Relaxed crystal structures

CsAuSe (Cmcm), relaxed in HSEsol:
{"group": "Cmcm", "cell": {"a": 7.155, "b": 8.613, "c": 6.92}, "sites": [["Cs", "4c", 0, 0.3686, 0.25], ["Au", "4a", 0, 0, 0], ["Se", "4c", 0, 0.8044, 0.25]]}

Cs2Pt3Se4 (R-3m), relaxed in HSEsol:
{"group": "R-3m", "cell": {"a": 6.545, "c": 22.293}, "sites": [["Cs", "6c", 0, 0, 0.0936], ["Pt", "9e", 0.5, 0, 0], ["Se", "6c", 0, 0, 0.2638], ["Se", "6c", 0, 0, 0.4033]]}

CsPt2Se2 (R-3m), relaxed in HSEsol:
{"group": "R-3m", "cell": {"a": 6.577, "c": 22.907}, "sites": [["Cs", "6c", 0, 0, 0.1006], ["Pt", "9e", 0.5, 0, 0], ["Pt", "3b", 0, 0, 0.5], ["Se", "6c", 0, 0, 0.2657], ["Se", "6c", 0, 0, 0.3987]]}

CsPd2Se2 (R-3m), relaxed in HSEsol:
{"group": "R-3m", "cell": {"a": 6.427, "c": 23.41}, "sites": [["Cs", "6c", 0, 0, 0.1035], ["Pd", "9e", 0.5, 0, 0], ["Pd", "3b", 0, 0, 0.5], ["Se", "6c", 0, 0, 0.2654], ["Se", "6c", 0, 0, 0.3997]]}

Cs2Pd3Se5 (R-3m), relaxed in HSEsol:
{"group": "R-3m", "cell": {"a": 6.436, "c": 24.507}, "sites": [["Cs", "6c", 0, 0, 0.106], ["Pd", "9e", 0.5, 0, 0], ["Se", "3b", 0, 0, 0.5], ["Se", "6c", 0, 0, 0.2685], ["Se", "6c", 0, 0, 0.3957]]}

Cs2Pt3Se5 (R-3m), relaxed in HSEsol:
{"group": "R-3m", "cell": {"a": 6.572, "c": 24.262}, "sites": [["Cs", "6c", 0, 0, 0.0998], ["Pt", "9e", 0.5, 0, 0], ["Se", "3b", 0, 0, 0.5], ["Se", "6c", 0, 0, 0.2693], ["Se", "6c", 0, 0, 0.3947]]}

CsGaSe2 (I-4m2), relaxed in HSEsol:
{"group": "I-4m2", "cell": {"a": 3.92, "c": 14.855}, "sites": [["Cs", "2a", 0, 0, 0], ["Ga", "2c", 0, 0.5, 0.25], ["Se", "4e", 0, 0, 0.3464]]}

Cs2Pd3Se5 (Cm), relaxed in HSEsol:
{"group": "Cm", "cell": {"a": 11.934, "b": 6.774, "c": 9.539, "beta": 126.97}, "sites": [["Cs", "2a", 0.6492, 0, 0.3478], ["Cs", "2a", 0.3116, 0, 0.7253], ["Pd", "2a", 0.8977, 0, 0.9511], ["Pd", "4b", 0.1784, 0.2481, 0.9499], ["Se", "2a", -0.0116, 0, 0.7718], ["Se", "2a", 0.2797, 0, 0.174], ["Se", "2a", 0.1188, 0, 0.2398], ["Se", "2a", 0.8372, 0, 0.1496], ["Se", "2a", 0.6367, 0, 0.735]]}

Cs2Pd3Se5 (P-6m2), relaxed in HSEsol:
{"group": "P-6m2", "cell": {"a": 6.42, "c": 8.269}, "sites": [["Cs", "2g", 0, 0, 0.2724], ["Pd", "3j", 0.5026, 0.4974, 0], ["Se", "2h", "1/3", "2/3", 0.187], ["Se", "2i", "2/3", "1/3", 0.1935], ["Se", "1d", "1/3", "2/3", 0.5]]}
